Relaxed point defects in ZnBeTe2 (P-4m2)

Each is one defect in a periodic cell, named by the atoms that it adds and removes. Nearby atoms may have rearranged, and its site needn't be the most stable one. Unless it was free, the lattice is the bulk crystal's, which may come from another functional.

Fe in place of one Zn atom (Be12FeTe24Zn11, atomic moments summing to 3.6 μB), loosely relaxed in r2SCAN+rVV10:
48
Lattice="-4.1325 -8.265 -5.8986 4.1325 -8.265 5.8986 -8.265 4.1325 5.8986" pbc="T T T"
Be -6.21 -6.195 -2.94
Be -2.057 -6.193 -2.936
Te -2.066 -12.401 -1.599
Te -6.193 -8.264 -1.595
Te -2.07 -8.263 -1.593
Te -6.216 -4.127 -1.598
Te -2.074 -4.128 -1.589
Zn -4.133 -8.265 0.003
Zn -8.277 -4.138 0.003
Zn -4.151 -4.135 0
Zn -0.004 -4.119 0
Te -0.001 -14.46 1.617
Te -4.125 -10.334 1.587
Te -0.002 -10.328 1.579
Te -8.264 -6.207 1.592
Te -4.131 -6.198 1.591
Te 0.002 -6.193 1.584
Te -8.264 -2.068 1.592
Te -4.134 -2.068 1.584
Te -0.006 -2.064 1.62
Be -6.19 -10.321 2.933
Be -2.06 -10.331 2.945
Be -6.194 -6.199 2.948
Be -2.06 -6.199 2.944
Be -6.195 -2.068 2.947
Be -10.322 -6.201 2.96
Be -2.079 -2.072 2.963
Te -6.198 -12.393 4.271
Te -6.199 -8.265 4.301
Te -2.047 -8.264 4.296
Te 2.068 -8.27 4.265
Te -6.196 -4.133 4.3
Te -2.071 -4.14 4.303
Te -6.209 -0.001 4.301
Zn -8.268 -8.271 5.891
Zn -4.122 -8.279 5.89
Zn 0.021 -8.264 5.894
Fe 4.131 -8.264 5.898
Zn -8.261 -4.123 5.89
Zn -4.134 -4.142 5.901
Zn -0.002 -4.128 5.891
Zn -4.134 -0.003 5.893
Te -4.129 -6.215 7.479
Te 0.003 -6.193 7.479
Te -4.129 -2.063 7.48
Be -6.201 -6.215 8.829
Be -2.06 -6.208 8.833
Be -6.196 -2.058 8.831

Fe in place of one Zn atom (Be12FeTe24Zn11, charge +2, atomic moments summing to 3.7 μB), loosely relaxed in r2SCAN+rVV10:
48
Lattice="-4.1325 -8.265 -5.8986 4.1325 -8.265 5.8986 -8.265 4.1325 5.8986" pbc="T T T"
Be -6.251 -6.215 -2.928
Te -2.076 -12.385 -1.595
Te -6.203 -8.272 -1.598
Te -2.074 -8.265 -1.579
Te -6.211 -4.139 -1.605
Te -2.094 -4.149 -1.603
Zn -4.152 -8.266 0.004
Zn -8.244 -4.135 0.017
Zn -4.157 -4.146 -0.003
Fe -0.012 -0.002 0.002
Te -0.008 -14.458 1.591
Te -4.133 -10.338 1.601
Te 0.005 -10.338 1.596
Te -8.249 -6.203 1.608
Te -4.122 -6.2 1.595
Te 0.015 -6.194 1.599
Te -8.251 -2.06 1.602
Te -4.142 -2.071 1.581
Te -0.003 -2.075 1.594
Be -6.193 -10.282 2.932
Be -2.068 -10.342 2.945
Be -2.058 -6.193 2.945
Be -10.288 -6.177 2.958
Be -6.174 -6.186 2.95
Be -10.296 -2.088 2.953
Be -6.19 -2.075 2.953
Be -2.113 -2.064 2.964
Te -6.209 -12.394 4.313
Te -2.042 -8.269 4.278
Te 2.068 -8.266 4.299
Te -6.171 -8.249 4.312
Te -6.2 -4.128 4.311
Te -2.06 -4.132 4.293
Te -6.203 -0.006 4.31
Zn -8.253 -8.241 5.841
Zn -8.281 -0.03 5.846
Zn -4.091 -8.274 5.88
Zn -0.033 -8.262 5.911
Zn -8.262 -4.128 5.883
Zn -4.13 -4.127 5.88
Zn -0.015 -4.128 5.895
Zn -4.137 0.007 5.887
Te -4.129 -6.201 7.486
Te -0.015 -6.192 7.493
Te -4.117 -2.059 7.496
Be -6.189 -6.249 8.814
Be -2.082 -6.238 8.829
Be -6.176 -2.017 8.815

Fe in place of one Zn atom (Be12FeTe24Zn11, charge -2, atomic moments summing to 2.5 μB), loosely relaxed in r2SCAN+rVV10:
48
Lattice="-4.1325 -8.265 -5.8986 4.1325 -8.265 5.8986 -8.265 4.1325 5.8986" pbc="T T T"
Be -2.091 -10.343 -2.946
Be -6.16 -6.19 -2.948
Be -2.085 -6.184 -2.946
Te -2.055 -12.419 -1.613
Te -6.198 -8.265 -1.592
Te -2.067 -8.263 -1.594
Te -6.187 -4.121 -1.594
Te -2.058 -4.112 -1.598
Zn -0.019 -12.424 0.034
Zn -4.132 -8.267 0
Zn -0.001 -8.262 -0.003
Fe -12.389 -4.131 0.005
Zn -8.296 -4.136 -0.045
Zn -4.117 -4.116 0
Zn -0.011 -4.087 0.04
Te 0.006 -14.479 1.598
Te -4.123 -10.34 1.585
Te -0.005 -10.321 1.592
Te -8.278 -6.194 1.591
Te -4.138 -6.196 1.591
Te -0.009 -6.201 1.587
Te -8.274 -2.078 1.592
Te -4.127 -2.05 1.591
Te -0.003 -2.039 1.606
Be -6.193 -10.359 2.943
Be -2.063 -10.33 2.945
Be -6.212 -6.207 2.943
Be -2.07 -6.208 2.946
Be 2.059 -6.235 2.948
Be -6.199 -2.055 2.939
Be 2.067 -10.304 2.953
Be -2.044 -2.073 2.952
Te -6.223 -12.402 4.28
Te -6.219 -8.274 4.293
Te -2.07 -8.266 4.296
Te 2.097 -8.266 4.299
Te -6.202 -4.132 4.289
Te -2.062 -4.147 4.3
Te -6.216 0.006 4.3
Zn -4.144 -8.28 5.889
Zn 0.038 -8.25 5.859
Zn -4.133 -4.149 5.894
Zn 0.023 -4.142 5.881
Zn -4.141 -0.002 5.898
Te -4.133 -6.211 7.481
Te 0.026 -6.195 7.487
Te -4.137 -2.075 7.479
Be -2.044 -6.183 8.837

Fe in place of one Zn atom (Be12FeTe24Zn11, charge -1, atomic moments summing to 2.8 μB), loosely relaxed in r2SCAN+rVV10:
48
Lattice="-4.1325 -8.265 -5.8986 4.1325 -8.265 5.8986 -8.265 4.1325 5.8986" pbc="T T T"
Fe -4.131 -8.264 -5.897
Be -2.087 -10.346 -2.953
Be -6.174 -6.187 -2.955
Be -2.087 -6.182 -2.951
Te -2.055 -12.411 -1.606
Te -6.196 -8.265 -1.596
Te -2.067 -8.264 -1.602
Te -6.189 -4.123 -1.596
Te -2.061 -4.118 -1.597
Zn -0.01 -12.424 0.029
Zn -4.129 -8.267 -0.007
Zn -0.005 -8.26 -0.007
Zn -8.288 -4.127 -0.039
Zn -4.123 -4.122 -0.003
Zn -0.004 -4.096 0.022
Te 0 -14.48 1.592
Te -4.128 -10.335 1.582
Te -0.005 -10.323 1.583
Te -8.271 -6.194 1.584
Te -4.138 -6.197 1.587
Te -0.007 -6.198 1.58
Te -8.269 -2.075 1.595
Te -4.129 -2.058 1.589
Te -0.002 -2.046 1.594
Be -2.061 -10.329 2.944
Be -6.207 -6.208 2.947
Be -2.064 -6.205 2.945
Be -6.196 -2.059 2.945
Be -2.046 -2.076 2.945
Be -6.189 -10.353 2.951
Be 2.056 -10.31 2.952
Be 2.053 -6.225 2.951
Te -6.219 -12.399 4.295
Te -6.212 -8.272 4.303
Te -2.067 -8.265 4.3
Te 2.086 -8.266 4.299
Te -6.2 -4.134 4.298
Te -2.067 -4.141 4.304
Te -6.206 0.005 4.303
Zn -4.138 -8.278 5.897
Zn 0.035 -8.258 5.867
Zn -4.133 -4.146 5.902
Zn 0.016 -4.138 5.885
Zn -4.133 -0.007 5.9
Te -4.132 -6.211 7.488
Te 0.013 -6.198 7.481
Te -4.135 -2.073 7.488
Be -2.046 -6.182 8.846

Fe in place of one Zn atom (Be12FeTe24Zn11, charge +1, atomic moments summing to 4.3 μB), loosely relaxed in r2SCAN+rVV10:
48
Lattice="-4.1325 -8.265 -5.8986 4.1325 -8.265 5.8986 -8.265 4.1325 5.8986" pbc="T T T"
Be -6.242 -6.212 -2.935
Te -2.076 -12.384 -1.599
Te -6.196 -8.268 -1.599
Te -2.077 -8.269 -1.586
Te -6.212 -4.137 -1.61
Te -2.095 -4.148 -1.601
Zn -4.144 -8.266 0.011
Zn -8.241 -4.135 0.027
Zn -4.159 -4.141 0.004
Fe -0.006 -0.002 0
Te -0.006 -14.46 1.592
Te -4.133 -10.338 1.597
Te 0.003 -10.327 1.594
Te -8.25 -6.21 1.59
Te -4.124 -6.199 1.589
Te 0.013 -6.194 1.597
Te -8.254 -2.059 1.587
Te -4.142 -2.069 1.579
Te -0.004 -2.075 1.588
Be -6.197 -10.29 2.934
Be -2.066 -10.334 2.946
Be -6.179 -6.191 2.948
Be -2.058 -6.192 2.943
Be -10.291 -6.185 2.956
Be -10.296 -2.085 2.959
Be -6.194 -2.075 2.951
Be -2.104 -2.062 2.961
Te -6.206 -12.394 4.302
Te -6.186 -8.253 4.306
Te -2.047 -8.263 4.284
Te 2.064 -8.267 4.295
Te -6.195 -4.133 4.301
Te -2.06 -4.13 4.291
Te -6.199 -0.009 4.302
Zn -4.107 -8.268 5.891
Zn -0.03 -8.26 5.919
Zn -8.26 -8.239 5.868
Zn -8.257 -4.124 5.887
Zn -4.129 -4.131 5.892
Zn -0.012 -4.127 5.899
Zn -8.275 -0.029 5.86
Zn -4.13 -0.004 5.895
Te -4.128 -6.201 7.479
Te -0.016 -6.188 7.49
Te -4.122 -2.063 7.485
Be -6.187 -6.242 8.824
Be -2.08 -6.235 8.835
Be -6.178 -2.027 8.827

Fe in place of one Zn atom (Be12FeTe24Zn11, charge +1, atomic moments summing to 4.4 μB), relaxed in HSE06:
48
Lattice="-4.1325 -8.265 -5.8986 4.1325 -8.265 5.8986 -8.265 4.1325 5.8986" pbc="T T T"
Be -6.241 -6.215 -2.934
Te -2.074 -12.388 -1.616
Te -6.204 -8.269 -1.612
Te -2.067 -8.269 -1.602
Te -6.219 -4.142 -1.62
Te -2.086 -4.147 -1.618
Zn -4.139 -8.264 0.005
Zn -8.257 -4.134 0.027
Zn -4.152 -4.144 0
Te -0.006 -14.475 1.607
Te -4.134 -10.333 1.612
Te 0.003 -10.339 1.615
Te -8.255 -6.205 1.608
Te -4.125 -6.2 1.607
Te 0.014 -6.189 1.613
Te -8.26 -2.059 1.604
Te -4.139 -2.073 1.598
Te -0.001 -2.057 1.607
Be -6.201 -10.298 2.935
Be -6.183 -6.194 2.948
Be -2.059 -6.193 2.946
Be -6.196 -2.076 2.948
Be -2.069 -10.337 2.951
Be -10.291 -6.184 2.96
Be -10.298 -2.087 2.961
Be -2.102 -2.059 2.961
Te -6.221 -12.399 4.286
Te -6.185 -8.258 4.284
Te -2.046 -8.264 4.274
Te 2.084 -8.267 4.282
Te -6.198 -4.134 4.282
Te -2.065 -4.127 4.276
Te -6.196 -0.008 4.278
Zn -4.114 -8.265 5.889
Zn -0.015 -8.265 5.921
Fe 4.129 -8.265 5.896
Zn -8.256 -8.246 5.862
Zn -8.253 -4.132 5.896
Zn -4.133 -4.126 5.888
Zn -0.011 -4.119 5.894
Zn -8.267 -0.018 5.859
Zn -4.137 0.005 5.895
Te -4.132 -6.198 7.493
Te -0.014 -6.186 7.503
Te -4.122 -2.06 7.498
Be -6.184 -6.24 8.826
Be -2.084 -6.232 8.833
Be -6.174 -2.03 8.827

Fe in place of one Zn atom (Be12FeTe24Zn11, atomic moments summing to 3.7 μB), relaxed in HSE06:
48
Lattice="-4.1325 -8.265 -5.8986 4.1325 -8.265 5.8986 -8.265 4.1325 5.8986" pbc="T T T"
Fe -4.131 -8.264 -5.899
Be -2.058 -10.339 -2.935
Be -6.201 -6.194 -2.938
Be -2.059 -6.192 -2.933
Te -2.062 -12.409 -1.612
Te -6.204 -8.265 -1.61
Te -2.064 -8.265 -1.61
Te -6.214 -4.129 -1.606
Te -2.067 -4.124 -1.608
Zn -4.132 -8.26 -0.004
Zn -8.285 -4.128 0
Zn -4.138 -4.13 -0.001
Te 0.003 -14.462 1.635
Te -4.126 -10.329 1.597
Te -0.001 -10.34 1.598
Te -8.269 -6.197 1.606
Te -4.131 -6.196 1.607
Te 0 -6.187 1.597
Te -8.27 -2.061 1.609
Te -4.13 -2.064 1.607
Te 0.001 -2.063 1.637
Be -6.19 -10.33 2.931
Be -2.063 -10.336 2.945
Be -6.197 -6.202 2.947
Be -2.061 -6.2 2.947
Be -6.198 -2.067 2.945
Be -2.07 -2.074 2.963
Te -6.202 -12.399 4.252
Te -6.2 -8.271 4.278
Te -2.059 -8.269 4.279
Te 2.069 -8.27 4.253
Te -6.201 -4.134 4.281
Te -2.073 -4.14 4.291
Te -6.203 0.003 4.279
Zn -8.262 -8.28 5.895
Zn -4.129 -8.27 5.887
Zn 0.014 -8.268 5.889
Zn -8.262 -4.131 5.899
Zn -4.139 -4.135 5.897
Zn 0.001 -4.134 5.894
Zn -8.266 0.02 5.895
Zn -4.139 0.005 5.893
Te -4.131 -6.205 7.495
Te 0.01 -6.202 7.497
Te -4.13 -2.062 7.496
Be -6.199 -6.209 8.831
Be -2.058 -6.206 8.828
Be -6.198 -2.064 8.831

Fe in place of one Zn atom (Be12FeTe24Zn11, charge -1, atomic moments summing to 2.8 μB), relaxed in HSE06:
48
Lattice="-4.1325 -8.265 -5.8986 4.1325 -8.265 5.8986 -8.265 4.1325 5.8986" pbc="T T T"
Be -2.089 -10.357 -2.952
Be -6.162 -6.181 -2.956
Be -2.09 -6.175 -2.948
Te -2.057 -12.42 -1.611
Te -6.206 -8.263 -1.621
Te -2.067 -8.266 -1.63
Te -6.203 -4.123 -1.601
Te -2.05 -4.113 -1.604
Zn -0.004 -12.443 0.029
Zn -4.13 -8.262 -0.016
Zn -0.011 -8.262 -0.005
Fe -12.393 -4.132 0.001
Zn -8.307 -4.127 -0.035
Zn -4.123 -4.116 -0.003
Zn 0.005 -4.08 0.03
Te 0.007 -14.494 1.612
Te -4.123 -10.323 1.594
Te -0.005 -10.335 1.589
Te -8.274 -6.192 1.601
Te -4.135 -6.195 1.604
Te -0.005 -6.188 1.591
Te -8.276 -2.07 1.608
Te -4.124 -2.05 1.612
Te 0.001 -2.03 1.617
Be -6.186 -10.364 2.948
Be -2.058 -10.332 2.945
Be -6.208 -6.21 2.945
Be -2.062 -6.208 2.947
Be -6.2 -2.059 2.941
Be -2.038 -2.08 2.947
Be 2.052 -10.308 2.952
Be 2.053 -6.23 2.951
Te -6.231 -12.401 4.276
Te -6.208 -8.279 4.277
Te -2.084 -8.269 4.29
Te 2.106 -8.269 4.275
Te -6.2 -4.134 4.28
Te -2.075 -4.146 4.293
Te -6.2 0.007 4.28
Zn -4.15 -8.265 5.9
Zn 0.045 -8.266 5.854
Zn -4.136 -4.141 5.905
Zn 0.01 -4.146 5.898
Zn -4.135 -0.001 5.897
Te -4.133 -6.2 7.513
Te 0.022 -6.221 7.499
Te -4.134 -2.069 7.504
Be -2.041 -6.175 8.844
